Relaxed point defects in AgCd2GaO4 (I-42m)

Each is one defect in a periodic cell, named by the atoms that it adds and removes. Nearby atoms may have rearranged, and its site needn't be the most stable one. Unless it was free, the lattice is the bulk crystal's, which may come from another functional.

O in place of one Cd atom (Ag8Cd15Ga8O33, charge +2), loosely relaxed in r2SCAN:
64
Lattice="-10.362 0 0 0 -10.362 0 -5.181 -5.181 8.8323" pbc="T T T"
Ga -2.636 -7.551 0.019
Ga -2.567 -2.586 0
Ag -5.192 -10.428 0.173
Ag -10.287 -5.231 0.264
O -8.746 -6.556 0.868
O -3.862 -6.502 0.911
O -6.567 -3.672 0.936
O -6.727 -8.899 1.03
O -1.469 -3.739 0.977
O -8.853 -1.503 0.99
O -3.558 -1.477 1.106
O -1.657 -8.206 1.615
Cd -5.173 -7.78 2.129
O -11.049 -7.3 2.092
Cd -7.635 -5.164 2.111
Cd -2.767 -5.068 2.141
Cd -7.884 -10.367 2.23
Cd -10.341 -2.578 2.17
Cd -5.173 -2.556 2.208
Cd -2.489 -10.338 2.339
O -11.648 -6.449 3.245
O -9.299 -4.216 3.2
O -4.115 -9.283 3.31
O -11.354 -11.45 3.413
O -6.327 -11.478 3.372
O -6.268 -6.312 3.428
O -4.129 -4.054 3.469
O -9.11 -9.323 3.695
Ag -7.758 -7.776 4.027
Ga -10.322 -5.322 4.23
Ga -5.215 -10.369 4.344
Ag -7.845 -2.643 4.417
Ag -12.909 -12.938 4.536
Ga -10.318 -10.403 4.55
Ga -5.199 -5.191 4.47
Ag -13.015 -7.906 4.622
O -9.247 -6.349 5.316
O -11.428 -4.236 5.255
O -4.116 -11.452 5.392
O -6.286 -9.229 5.354
O -11.482 -9.35 5.544
O -4.093 -6.295 5.465
O -6.325 -4.122 5.473
O -9.293 -11.564 5.591
Cd -7.748 -10.326 6.544
Cd -10.285 -13.219 6.621
Cd -5.24 -12.931 6.585
Cd -10.364 -7.761 6.582
Cd -5.159 -7.846 6.611
Cd -12.915 -5.19 6.581
Cd -7.836 -5.225 6.61
Cd -13.012 -10.446 6.705
O -14.072 -14.061 7.744
O -11.823 -12.048 7.667
O -6.635 -11.766 7.844
O -8.85 -8.836 7.789
O -11.843 -6.665 7.783
O -6.661 -6.689 7.792
O -14.072 -8.914 7.883
O -8.724 -14.101 8.008
Ag -10.438 -10.382 8.391
Ag -5.118 -5.249 8.439
Ga -12.97 -12.999 8.799
Ga -12.92 -7.77 8.824

O in place of one Cd atom (Ag8Cd15Ga8O33, charge -2), relaxed in r2SCAN:
64
Lattice="-10.362 0 0 0 -10.362 0 -5.181 -5.181 8.8323" pbc="T T T"
Ag -5.312 -10.362 0.037
Ga -7.689 -2.583 0.011
Ga -7.768 -7.801 0.105
Ag -10.495 -5.42 0.312
Ag -9.946 -0.193 0.275
O -3.651 -1.523 0.946
O -1.64 -8.565 0.966
O -8.874 -6.691 1.026
O -6.592 -3.682 1.004
O -1.566 -3.723 1.074
O -6.689 -8.846 1.207
O -3.788 -6.554 1.19
O -8.651 -1.554 1.24
Cd -2.549 -10.318 1.99
Cd -7.805 -5.158 2.087
Cd -10.378 -2.634 2.189
Cd -5.132 -2.583 2.19
Cd -5.183 -7.749 2.39
Cd -2.547 -5.205 2.415
Cd -7.765 -10.276 2.484
O -11.395 -11.322 3.208
O -6.178 -11.484 3.432
O -3.995 -9.359 3.361
O -6.287 -6.124 3.392
O -9.246 -4.078 3.359
O -11.41 -6.301 3.504
O -4.083 -4.02 3.458
O -9.008 -9.338 3.98
Ag -2.41 -7.889 4.049
Ag -7.874 -7.492 4.156
Ag -2.577 -12.765 4.373
Ga -10.31 -5.17 4.415
Ga -10.43 -10.386 4.479
Ga -5.068 -10.419 4.461
Ga -5.204 -5.087 4.484
Ag -7.763 -12.97 4.595
O -6.148 -9.224 5.343
O -11.51 -4.036 5.298
O -4.11 -6.283 5.374
O -9.438 -11.625 5.452
O -4.085 -11.486 5.606
O -11.543 -9.375 5.554
O -9.259 -6.064 5.647
O -6.247 -4.028 5.565
Cd -7.86 -10.243 6.213
Cd -10.367 -7.753 6.453
Cd -12.936 -5.216 6.475
Cd -5.121 -7.784 6.602
Cd -10.534 -13.044 6.663
Cd -5.228 -12.92 6.934
Cd -13.013 -10.38 6.854
Cd -7.7 -5.08 6.903
O -13.828 -14.021 7.703
O -6.931 -11.646 7.676
O -8.854 -8.847 7.657
O -11.864 -6.693 7.729
O -6.641 -6.791 7.783
O -9.025 -13.956 7.939
O -14.085 -8.821 7.946
O -11.82 -11.855 7.962
O -6.248 -14.372 8.547
Ag -10.276 -10.322 8.57
Ga -8.001 -12.66 8.766
Ga -7.764 -7.852 8.764

O in place of one Cd atom (Ag8Cd15Ga8O33, charge -4), loosely relaxed in r2SCAN:
64
Lattice="-10.362 0 0 0 -10.362 0 -5.181 -5.181 8.8323" pbc="T T T"
Ga -7.795 -7.742 0.025
Ga -2.563 -2.583 0.073
Ag -10.177 -0.122 0.074
O -1.74 -9.135 0.205
Ag -10.465 -5.211 0.217
O -8.875 -6.601 0.929
O -6.584 -3.712 1.022
O -6.724 -8.827 1.087
O -8.669 -1.567 1.112
O -3.583 -1.386 1.062
O -3.607 -6.684 1.159
O -1.43 -3.557 1.174
Cd -2.182 -10.217 2.08
Cd -7.872 -5.117 2.117
Cd -5.197 -2.44 2.118
Cd -5.153 -7.801 2.215
Cd -2.485 -5.166 2.281
Cd -7.966 -10.137 2.391
Cd -10.324 -2.303 2.405
O -10.126 -9.916 2.509
O -6.293 -11.303 3.304
O -3.965 -9.342 3.291
O -6.27 -6.187 3.296
O -4.256 -4.144 3.261
O -9.313 -4.037 3.364
O -11.413 -6.281 3.46
O -11.733 -11.546 3.724
Ag -2.44 -7.846 3.97
Ag -2.845 -2.676 4.02
Ag -7.696 -7.517 4.142
Ga -10.379 -10.176 4.34
Ga -5.091 -10.373 4.375
Ga -10.351 -5.154 4.438
Ag -7.655 -13.002 4.515
Ga -5.238 -5.157 4.453
O -8.986 -8.93 4.884
O -9.285 -11.548 5.128
O -11.601 -4.098 5.33
O -4.104 -6.247 5.409
O -4.18 -11.562 5.464
O -11.582 -9.295 5.495
O -6.036 -9.264 5.471
O -6.269 -4.105 5.566
O -9.258 -5.981 5.665
Cd -10.601 -12.808 6.272
Cd -7.847 -10.208 6.333
Cd -10.23 -7.796 6.454
Cd -13.071 -10.397 6.571
Cd -12.925 -5.238 6.604
Cd -5.106 -7.74 6.663
Cd -5.26 -12.914 6.836
Cd -7.796 -5.011 6.998
O -13.974 -14.028 7.748
O -9.223 -13.748 7.685
O -6.871 -11.685 7.673
O -11.782 -6.739 7.749
O -11.887 -11.84 7.789
O -6.686 -6.755 7.78
O -14.013 -8.871 7.85
O -8.856 -8.887 7.954
Ag -10.341 -10.417 8.478
Ga -7.942 -12.827 8.673
Ag -10.357 -5.131 8.724
Ga -12.857 -7.809 8.826

O in place of one Cd atom (Ag8Cd15Ga8O33, charge +1, atomic moments summing to 1 μB), loosely relaxed in r2SCAN:
64
Lattice="-10.362 0 0 0 -10.362 0 -5.181 -5.181 8.8323" pbc="T T T"
Ga -2.635 -7.563 0.038
Ag -5.192 -10.423 0.154
Ag -10.297 -5.216 0.207
O -8.74 -6.541 0.835
O -3.853 -6.527 0.944
O -6.73 -8.895 1.033
O -1.476 -3.718 0.98
O -6.579 -3.639 0.967
O -8.85 -1.503 0.996
O -3.547 -1.456 1.111
O -1.646 -8.232 1.616
Cd -5.184 -7.788 2.143
O -11.03 -7.319 2.085
Cd -7.638 -5.171 2.098
Cd -2.752 -5.07 2.136
Cd -7.864 -10.373 2.233
Cd -10.332 -2.593 2.168
Cd -5.156 -2.535 2.204
Cd -2.483 -10.331 2.356
O -11.629 -6.446 3.232
O -9.292 -4.228 3.206
O -4.13 -9.299 3.318
O -11.345 -11.463 3.4
O -6.32 -11.484 3.39
O -6.265 -6.3 3.418
O -4.131 -4.053 3.445
O -9.114 -9.345 3.671
Ag -7.775 -7.769 4.018
Ga -10.318 -5.335 4.235
Ga -5.22 -10.371 4.373
Ag -7.856 -2.642 4.402
Ag -12.913 -12.937 4.537
Ga -10.316 -10.411 4.536
Ga -5.2 -5.18 4.455
Ag -13.025 -7.889 4.605
O -9.256 -6.345 5.344
O -11.419 -4.246 5.258
O -4.119 -11.445 5.422
O -6.281 -9.244 5.394
O -11.483 -9.356 5.518
O -4.102 -6.275 5.465
O -6.321 -4.113 5.468
O -9.295 -11.566 5.591
Cd -10.278 -13.228 6.617
Cd -5.242 -12.929 6.596
Cd -7.771 -10.322 6.561
Cd -10.373 -7.784 6.576
Cd -5.157 -7.837 6.608
Cd -12.915 -5.179 6.577
Cd -7.831 -5.223 6.6
Cd -12.988 -10.446 6.71
O -11.837 -12.09 7.631
O -14.087 -14.074 7.758
O -6.65 -11.776 7.848
O -8.848 -8.815 7.792
O -11.844 -6.662 7.769
O -6.658 -6.679 7.79
O -14.049 -8.893 7.86
O -8.712 -14.102 8
Ag -10.485 -10.38 8.452
Ag -5.128 -5.249 8.466
Ga -12.97 -13.004 8.793
Ga -12.917 -7.758 8.82
Ga -7.752 -7.751 8.831

O in place of one Cd atom (Ag8Cd15Ga8O33, charge -1, atomic moments summing to 0.9 μB), loosely relaxed in r2SCAN:
64
Lattice="-10.362 0 0 0 -10.362 0 -5.181 -5.181 8.8323" pbc="T T T"
Ag -5.304 -10.36 0.013
Ga -7.779 -7.821 0.147
Ag -10.01 -0.151 0.143
Ag -10.477 -5.405 0.326
O -1.623 -8.596 0.923
O -8.886 -6.705 1.047
O -6.611 -3.663 0.989
O -3.66 -1.514 0.954
O -1.552 -3.722 1.102
O -8.714 -1.475 1.142
O -6.681 -8.872 1.213
O -3.795 -6.543 1.151
Cd -2.582 -10.321 2.022
Cd -7.805 -5.159 2.082
Cd -10.342 -2.647 2.198
Cd -5.131 -2.598 2.194
Cd -5.186 -7.742 2.379
Cd -2.549 -5.215 2.414
Cd -7.749 -10.308 2.493
O -11.358 -11.303 3.165
O -6.173 -11.505 3.447
O -4.002 -9.339 3.375
O -6.282 -6.119 3.384
O -9.229 -4.083 3.377
O -11.422 -6.306 3.523
O -4.076 -4.027 3.467
O -8.996 -9.349 3.966
Ag -2.415 -7.887 4.086
Ag -7.87 -7.501 4.123
Ag -2.547 -12.767 4.331
Ga -10.309 -5.174 4.42
Ga -10.422 -10.383 4.472
Ga -5.07 -10.419 4.463
Ga -5.207 -5.09 4.487
Ag -7.77 -12.972 4.642
O -11.505 -4.027 5.303
O -6.146 -9.229 5.351
O -4.128 -6.275 5.409
O -9.443 -11.612 5.472
O -4.052 -11.493 5.581
O -11.532 -9.383 5.563
O -9.255 -6.083 5.643
O -6.243 -4.037 5.584
Cd -7.865 -10.229 6.215
Cd -10.362 -7.762 6.47
Cd -12.923 -5.211 6.453
Cd -5.138 -7.795 6.603
Cd -10.518 -13.05 6.674
Cd -5.21 -12.888 6.879
Cd -13.017 -10.372 6.858
Cd -7.716 -5.113 6.872
O -6.909 -11.643 7.659
O -8.834 -8.834 7.691
O -11.864 -6.681 7.717
O -13.906 -14.116 7.821
O -9 -13.969 7.936
O -14.095 -8.821 7.945
O -6.565 -6.731 7.905
O -11.854 -11.889 7.959
O -6.276 -14.349 8.497
Ag -10.31 -10.321 8.576
Ga -7.999 -12.639 8.733
Ga -7.746 -7.842 8.807
Ga -12.884 -7.744 8.822

O in place of one Ga atom (Ag8Cd16Ga7O33, charge +1, atomic moments summing to 1.9 μB), relaxed in r2SCAN:
64
Lattice="-10.362 0 0 0 -10.362 0 -5.181 -5.181 8.8323" pbc="T T T"
Ga -7.868 -7.771 0.028
Ga -2.552 -7.755 0.025
Ag -5.116 -5.114 0.023
Ag -5.185 -0.135 0
Ag -10.4 -10.305 0.158
O -1.531 -3.713 0.931
O -6.733 -8.889 0.999
O -3.669 -6.665 1.026
O -8.766 -1.438 0.982
O -8.974 -6.79 1.149
O -6.654 -3.631 1.058
O -3.53 -1.466 1.142
O -1.476 -8.784 1.163
Cd -10.286 -2.68 1.945
Cd -5.157 -7.834 2.099
Cd -7.788 -5.204 2.07
Cd -2.569 -5.17 2.209
Cd -5.125 -2.534 2.202
Cd -7.875 -10.29 2.331
Cd -2.439 -10.357 2.414
Cd -10.363 -7.904 2.586
O -6.157 -6.175 3.261
O -9.31 -4.124 3.282
O -6.27 -11.414 3.394
O -4.057 -9.236 3.41
O -4.043 -4.035 3.395
O -11.539 -6.271 3.513
O -11.237 -11.746 3.6
O -8.956 -9.081 3.823
Ag -7.734 -2.667 4.025
Ag -7.546 -7.605 4.076
O -10.373 -10.955 4.433
Ga -5.179 -10.323 4.426
Ga -10.363 -5.142 4.421
Ga -5.194 -5.075 4.399
Ag -12.999 -13.003 4.66
Ag -2.831 -7.61 4.652
O -11.796 -9.064 5.034
O -9.472 -11.772 5.184
O -9.189 -6.261 5.327
O -6.296 -9.223 5.413
O -6.336 -4.026 5.394
O -4.097 -11.404 5.467
O -4.21 -6.177 5.517
O -11.415 -4.104 5.534
Cd -10.357 -7.901 6.23
Cd -7.935 -10.337 6.365
Cd -12.855 -10.29 6.525
Cd -5.238 -12.913 6.605
Cd -7.78 -5.17 6.609
Cd -5.213 -7.802 6.706
Cd -12.954 -5.183 6.701
Cd -10.443 -13.027 6.867
O -11.774 -6.775 7.65
O -6.844 -11.823 7.656
O -8.902 -8.801 7.655
O -14.098 -14.019 7.769
O -14.02 -8.877 7.837
O -6.684 -6.643 7.818
O -8.84 -14.078 7.888
O -11.954 -11.802 7.856
Ag -5.192 -10.503 8.746
Ga -12.869 -7.752 8.775
Ga -7.815 -7.761 8.774

O in place of one Ga atom (Ag8Cd16Ga7O33, charge -1), loosely relaxed in r2SCAN:
64
Lattice="-10.362 0 0 0 -10.362 0 -5.181 -5.181 8.8323" pbc="T T T"
Ga -7.887 -7.761 0.033
Ga -2.539 -7.736 0.048
Ag -5.146 -0.16 0.024
Ag -10.406 -10.288 0.204
O -1.503 -3.719 0.936
O -6.725 -8.889 0.951
O -3.692 -6.649 1.014
O -8.763 -1.428 0.987
O -9.016 -6.799 1.132
O -6.644 -3.662 1.065
O -3.469 -1.474 1.143
O -1.435 -8.741 1.191
Cd -10.293 -2.643 1.995
Cd -5.175 -7.823 2.115
Cd -7.832 -5.222 2.058
Cd -5.11 -2.521 2.148
Cd -2.559 -5.189 2.206
Cd -7.862 -10.26 2.344
Cd -2.393 -10.328 2.459
Cd -10.324 -7.936 2.72
O -6.131 -6.099 3.214
O -4.102 -9.297 3.312
O -9.293 -4.103 3.293
O -6.245 -11.423 3.359
O -11.457 -6.202 3.444
O -4.044 -4.024 3.36
O -11.329 -11.798 3.605
O -8.883 -9.115 3.885
Ag -7.726 -2.63 4.037
Ag -7.459 -7.556 4.069
Ga -5.148 -10.348 4.405
Ga -10.35 -5.11 4.438
Ga -5.208 -5.018 4.387
O -10.566 -11.05 4.615
Ag -13.024 -13.082 4.734
Ag -2.902 -7.495 4.824
O -11.806 -8.962 5.017
O -9.511 -11.861 5.229
O -4.047 -11.42 5.447
O -9.229 -6.183 5.441
O -6.338 -3.971 5.404
O -6.211 -9.339 5.517
O -4.298 -6.073 5.598
O -11.416 -4.105 5.577
Cd -8.033 -10.317 6.175
Cd -10.37 -7.876 6.227
Cd -12.799 -10.256 6.456
Cd -5.242 -12.858 6.63
Cd -7.728 -5.165 6.632
Cd -5.177 -7.838 6.699
Cd -12.944 -5.198 6.744
Cd -10.42 -13.051 6.929
O -6.912 -11.815 7.617
O -8.875 -8.795 7.638
O -11.763 -6.769 7.718
O -14.107 -14.008 7.762
O -6.637 -6.658 7.815
O -8.81 -14.109 7.949
O -11.967 -11.793 7.855
O -13.997 -8.914 7.873
Ag -5.229 -10.51 8.659
Ag -10.315 -10.298 8.664
Ga -12.868 -7.769 8.808
Ga -7.775 -7.774 8.765

O in place of one Ga atom (Ag8Cd16Ga7O33, charge +2, atomic moments summing to 0.9 μB), loosely relaxed in r2SCAN:
64
Lattice="-10.362 0 0 0 -10.362 0 -5.181 -5.181 8.8323" pbc="T T T"
Ga -7.87 -7.765 0.036
Ga -2.544 -7.745 0.012
Ag -5.196 -0.147 0.002
Ag -5.123 -5.106 0.05
Ag -10.406 -10.298 0.15
O -1.548 -3.717 0.923
O -6.724 -8.881 0.999
O -3.663 -6.652 1.008
O -6.657 -3.616 1.05
O -8.768 -1.427 0.977
O -3.544 -1.462 1.14
O -1.468 -8.773 1.155
O -8.964 -6.795 1.178
Cd -10.269 -2.717 1.894
Cd -5.159 -7.806 2.092
Cd -7.766 -5.196 2.073
Cd -2.568 -5.174 2.217
Cd -5.135 -2.533 2.213
Cd -7.868 -10.277 2.321
Cd -2.476 -10.325 2.374
Cd -10.365 -7.908 2.593
O -6.183 -6.196 3.305
O -9.304 -4.117 3.277
O -6.287 -11.414 3.403
O -4.055 -9.198 3.426
O -4.041 -4.029 3.404
O -11.557 -6.289 3.541
O -11.232 -11.778 3.615
O -8.953 -9.082 3.861
Ag -7.747 -2.661 4.097
Ag -7.564 -7.616 4.151
O -10.372 -11.014 4.426
Ga -5.181 -10.315 4.408
Ga -10.354 -5.148 4.405
Ga -5.19 -5.08 4.397
Ag -12.983 -13.007 4.664
Ag -2.814 -7.627 4.69
O -11.792 -9.085 4.983
O -9.489 -11.8 5.178
O -9.157 -6.286 5.279
O -4.082 -11.407 5.426
O -6.31 -9.184 5.368
O -6.334 -4.026 5.389
O -4.191 -6.189 5.494
O -11.408 -4.102 5.514
Cd -10.368 -7.907 6.219
Cd -7.899 -10.316 6.412
Cd -12.865 -10.285 6.523
Cd -5.223 -12.909 6.592
Cd -7.778 -5.17 6.608
Cd -5.213 -7.788 6.709
Cd -12.961 -5.171 6.694
Cd -10.471 -13.064 6.913
O -6.827 -11.822 7.642
O -8.911 -8.788 7.643
O -11.782 -6.777 7.618
O -14.091 -14.009 7.764
O -14.025 -8.872 7.828
O -6.689 -6.643 7.81
O -8.833 -14.08 7.885
O -11.959 -11.793 7.855
Ag -5.171 -10.519 8.8
Ga -7.826 -7.754 8.77
Ga -12.871 -7.74 8.765

Ag in place of one O atom (Ag9Cd16Ga8O31, charge +1), relaxed in r2SCAN:
64
Lattice="-10.362 0 0 0 -10.362 0 -5.181 -5.181 8.8323" pbc="T T T"
Ga -2.601 -2.593 0.018
Ga -7.722 -7.91 0.108
Ga -7.7 -2.556 0.071
Ag -10.386 -10.436 0.202
Ag -5.111 -10.424 0.21
O -1.67 -8.922 0.881
O -3.781 -6.754 1.009
O -1.537 -3.752 1.017
O -6.675 -9.056 1.117
Cd -10.789 -7.146 1.13
O -6.613 -3.658 1.076
O -8.823 -1.522 1.122
O -3.603 -1.512 1.13
O -8.674 -6.931 1.377
Cd -7.699 -5.162 2.217
Cd -2.727 -5.212 2.193
Cd -10.388 -2.655 2.186
Cd -2.575 -10.301 2.311
Cd -5.223 -7.855 2.267
Cd -5.202 -2.499 2.276
Cd -7.916 -10.353 2.45
O -11.36 -6.338 3.128
Ag -9.438 -8.262 3.251
O -11.392 -11.447 3.375
O -6.231 -6.279 3.414
O -9.257 -4.116 3.366
O -4.111 -4.056 3.403
O -6.28 -11.393 3.514
O -4.093 -9.265 3.524
Ag -2.554 -2.568 4.228
Ag -12.817 -7.747 4.255
Ga -10.365 -5.272 4.292
Ag -7.755 -2.638 4.345
Ga -10.299 -10.346 4.389
Ga -5.149 -5.182 4.441
Ga -5.13 -10.388 4.562
Ag -7.338 -7.763 4.833
O -9.275 -6.427 5.279
O -11.5 -4.243 5.325
O -9.28 -11.472 5.448
O -3.99 -6.255 5.407
O -4.031 -11.521 5.527
O -11.423 -9.316 5.453
O -6.274 -4.155 5.493
O -6.121 -9.381 5.778
Cd -10.527 -12.994 6.425
Cd -5.188 -13.011 6.612
Cd -10.417 -7.757 6.638
Cd -7.853 -5.253 6.556
Cd -12.875 -10.417 6.664
Cd -7.865 -10.398 6.681
Cd -5.033 -7.62 6.703
Cd -12.954 -5.14 6.693
O -9.027 -14.098 7.597
O -13.92 -8.835 7.818
O -8.906 -8.834 7.826
O -6.718 -6.7 7.776
O -11.849 -6.645 7.834
O -14.098 -14.053 7.902
O -11.873 -11.984 7.872
O -6.716 -11.93 7.905
Ag -5.308 -10.064 8.375
Ga -8.035 -13.066 8.714
Ag -10.407 -10.385 8.685

Ag in place of one O atom (Ag9Cd16Ga8O31, charge +3), loosely relaxed in r2SCAN:
64
Lattice="-10.362 0 0 0 -10.362 0 -5.181 -5.181 8.8323" pbc="T T T"
Ga -7.93 -7.725 0.027
Ga -2.589 -2.568 0.069
Ag -10.385 -5.104 0.217
Ag -10.33 -10.335 0.52
Cd -6.633 -10.752 0.921
O -3.683 -6.689 0.978
O -6.783 -3.713 1.01
O -8.8 -1.467 1.045
O -1.559 -8.896 1.077
O -9.013 -6.636 1.074
O -1.498 -3.619 1.118
O -3.739 -1.591 1.216
O -7.042 -8.697 1.353
Cd -5.244 -7.686 2.153
Cd -2.563 -5.232 2.189
Cd -10.419 -7.784 2.268
Cd -7.826 -5.2 2.271
Cd -5.282 -2.771 2.34
Cd -10.321 -2.561 2.268
Cd -2.628 -10.338 2.434
Ag -8.544 -9.879 2.864
O -6.373 -11.283 3.099
O -4.183 -9.176 3.365
O -11.461 -6.308 3.444
O -6.339 -6.285 3.437
O -4.036 -4.166 3.4
O -11.466 -11.461 3.493
O -9.294 -4.076 3.474
Ag -7.805 -2.417 4.065
Ga -5.315 -10.306 4.29
Ga -5.203 -5.191 4.406
Ag -12.997 -12.989 4.527
Ag -2.697 -7.719 4.517
Ga -10.399 -5.181 4.462
Ga -10.465 -10.433 4.617
Ag -7.879 -7.77 4.559
O -4.213 -11.428 5.285
O -6.443 -9.264 5.345
O -6.293 -3.957 5.27
O -9.242 -11.414 5.515
O -11.462 -9.188 5.474
O -9.286 -6.306 5.454
O -4.214 -6.282 5.519
O -11.493 -4.108 5.499
Cd -7.644 -5.158 6.429
Cd -13.076 -10.391 6.531
Cd -5.183 -12.954 6.579
Cd -5.362 -7.77 6.632
Cd -13.065 -5.164 6.61
Cd -10.45 -12.922 6.651
Cd -7.755 -10.37 6.762
Cd -10.383 -7.721 6.765
O -8.751 -13.905 7.609
O -14.183 -8.91 7.701
O -11.998 -11.858 7.801
O -14.131 -14.066 7.851
O -6.572 -11.824 7.856
O -8.856 -8.828 7.864
O -11.984 -6.687 7.862
O -6.722 -6.571 7.905
Ga -7.71 -12.907 8.81
Ag -10.419 -10.378 8.807
Ga -13.11 -7.905 8.776
Ag -9.262 -5.162 8.778

Ag in place of one Cd atom (Ag9Cd15Ga8O32, charge -1), relaxed in r2SCAN:
64
Lattice="-10.362 0 0 0 -10.362 0 -5.181 -5.181 8.8323" pbc="T T T"
Ga -7.79 -7.774 0.006
Ga -2.557 -7.763 0.03
Ag -10.344 -10.289 0.183
Ag -10.376 -5.258 0.214
O -6.662 -8.852 1.013
O -1.494 -8.867 1.027
O -8.845 -6.675 1.014
O -3.681 -6.677 1.033
O -6.693 -3.673 1.007
O -1.51 -3.675 0.995
O -8.846 -1.515 0.985
O -3.66 -1.513 1.017
Cd -7.74 -10.381 2.154
Cd -2.55 -10.371 2.176
Cd -5.182 -7.762 2.204
Cd -7.805 -5.169 2.177
Cd -2.626 -5.143 2.189
Cd -10.36 -2.583 2.166
Cd -5.183 -2.588 2.164
Ag -10.384 -7.717 2.494
O -11.466 -11.503 3.392
O -6.25 -11.458 3.361
O -9.199 -9.42 3.43
O -4.091 -9.3 3.357
O -6.282 -6.243 3.368
O -9.279 -4.057 3.381
O -4.127 -4.068 3.38
O -11.586 -6.098 3.533
Ag -2.536 -7.823 4.156
Ag -7.856 -7.743 4.154
Ag -7.756 -12.941 4.428
Ga -10.364 -10.426 4.424
Ga -5.188 -10.362 4.408
Ga -5.194 -5.172 4.417
Ag -12.966 -12.983 4.5
Ga -10.359 -5.105 4.462
O -11.446 -9.325 5.447
O -6.278 -9.24 5.389
O -4.099 -6.286 5.404
O -9.282 -11.487 5.493
O -4.123 -11.442 5.466
O -9.264 -6.213 5.462
O -6.261 -4.091 5.471
O -11.405 -4.025 5.542
Cd -10.357 -7.775 6.521
Cd -12.962 -5.196 6.549
Cd -12.971 -10.363 6.626
Cd -7.749 -10.345 6.564
Cd -5.178 -7.774 6.589
Cd -5.182 -12.953 6.672
Cd -10.332 -12.924 6.747
Cd -7.752 -5.175 6.659
O -8.848 -8.835 7.743
O -11.872 -6.712 7.734
O -14.002 -14.05 7.761
O -6.715 -11.853 7.772
O -11.879 -11.836 7.83
O -14.074 -8.876 7.787
O -6.645 -6.678 7.795
O -8.842 -14.059 7.859
Ag -10.337 -10.331 8.716
Ag -10.379 -5.226 8.718
Ga -12.957 -7.792 8.778
Ga -7.763 -7.758 8.789

Ag in place of one Ga atom (Ag9Cd16Ga7O32, charge -2), loosely relaxed in r2SCAN:
64
Lattice="-10.362 0 0 0 -10.362 0 -5.181 -5.181 8.8323" pbc="T T T"
Ga -2.599 -7.764 0.054
Ag -10.398 -10.323 0.384
O -6.665 -8.882 0.92
O -1.481 -3.697 0.923
O -8.805 -1.556 0.949
O -8.902 -6.707 1.043
O -3.718 -6.643 1.015
O -3.656 -1.459 1.047
O -6.65 -3.711 1.055
O -1.555 -8.806 1.171
Cd -5.213 -7.795 2.143
Cd -2.568 -5.15 2.146
Cd -7.776 -10.349 2.168
Cd -7.81 -5.201 2.18
Cd -10.375 -2.584 2.168
Cd -5.161 -2.554 2.185
Cd -2.58 -10.373 2.378
Cd -10.349 -7.78 2.376
O -6.252 -11.422 3.345
O -6.252 -6.249 3.317
O -9.3 -4.109 3.344
O -4.115 -4.115 3.32
O -11.793 -11.879 3.436
O -4.154 -9.237 3.388
O -8.844 -8.928 3.433
O -11.485 -6.208 3.389
Ag -10.254 -10.467 3.737
Ag -7.873 -12.851 4.382
Ga -5.204 -10.346 4.423
Ga -10.377 -5.156 4.423
Ga -5.226 -5.142 4.377
Ag -13.094 -7.63 4.731
Ag -7.544 -7.604 4.743
Ag -13.12 -2.819 4.741
O -11.587 -9.135 5.139
O -6.32 -4.042 5.382
O -4.149 -11.446 5.475
O -9.278 -6.211 5.475
O -4.2 -6.166 5.526
O -9.212 -11.508 5.579
O -6.21 -9.298 5.568
O -11.425 -4.152 5.568
Cd -12.809 -10.377 6.391
Cd -10.347 -7.912 6.392
Cd -5.218 -12.973 6.64
Cd -10.353 -12.931 6.644
Cd -7.792 -10.368 6.649
Cd -7.749 -5.144 6.642
Cd -5.148 -7.769 6.746
Cd -12.957 -5.216 6.742
O -13.937 -8.93 7.732
O -11.795 -6.786 7.732
O -14.11 -14.081 7.842
O -11.943 -11.864 7.766
O -8.86 -8.779 7.767
O -6.643 -6.613 7.845
O -8.841 -14.056 7.863
O -6.667 -11.884 7.864
Ag -5.105 -10.377 8.679
Ag -10.381 -10.342 8.671
Ag -10.346 -5.257 8.676
Ga -13.005 -12.953 8.823
Ga -12.88 -7.844 8.785
Ga -7.772 -7.718 8.828

Ag in place of one Ga atom (Ag9Cd16Ga7O32, charge -1, atomic moments summing to 0.9 μB), relaxed in r2SCAN:
64
Lattice="-10.362 0 0 0 -10.362 0 -5.181 -5.181 8.8323" pbc="T T T"
Ga -2.591 -7.768 0.064
Ag -10.389 -10.334 0.351
O -6.648 -8.848 0.934
O -1.513 -3.717 0.939
O -8.886 -6.686 1.043
O -3.709 -6.651 1.021
O -6.654 -3.707 1.047
O -8.82 -1.543 1.012
O -3.675 -1.478 1.045
O -1.537 -8.823 1.175
Cd -7.729 -10.325 2.15
Cd -5.192 -7.782 2.169
Cd -7.789 -5.192 2.189
Cd -2.582 -5.169 2.175
Cd -10.397 -2.636 2.152
Cd -5.171 -2.572 2.191
Cd -2.617 -10.388 2.342
Cd -10.335 -7.744 2.343
O -6.244 -6.243 3.335
O -4.12 -4.115 3.34
O -11.744 -11.833 3.44
O -6.251 -11.416 3.357
O -4.14 -9.245 3.409
O -8.889 -8.978 3.442
O -11.477 -6.221 3.411
O -9.305 -4.113 3.359
Ag -10.261 -10.462 3.84
Ag -7.779 -2.582 4.279
Ga -5.204 -10.346 4.446
Ga -10.376 -5.159 4.449
Ga -5.218 -5.145 4.403
Ag -13.099 -7.624 4.684
Ag -7.568 -7.607 4.672
Ag -2.749 -2.793 4.673
O -11.59 -9.134 5.14
O -6.305 -4.061 5.431
O -9.168 -11.555 5.456
O -4.144 -11.439 5.495
O -9.285 -6.219 5.499
O -4.188 -6.175 5.541
O -6.232 -9.298 5.566
O -11.423 -4.13 5.568
Cd -12.84 -10.339 6.421
Cd -10.386 -7.885 6.424
Cd -10.332 -12.914 6.628
Cd -7.808 -10.389 6.627
Cd -5.201 -12.973 6.657
Cd -5.173 -7.766 6.732
Cd -12.958 -5.189 6.729
Cd -7.752 -5.165 6.662
O -6.687 -11.882 7.85
O -11.922 -11.846 7.752
O -13.961 -8.904 7.759
O -8.877 -8.802 7.752
O -11.822 -6.761 7.759
O -14.094 -14.067 7.865
O -8.841 -14.037 7.853
O -6.656 -6.633 7.87
Ag -10.373 -10.35 8.607
Ag -5.127 -10.376 8.634
Ag -10.347 -5.237 8.634
Ga -12.984 -12.928 8.825
Ga -12.902 -7.823 8.818
Ga -7.796 -7.745 8.829
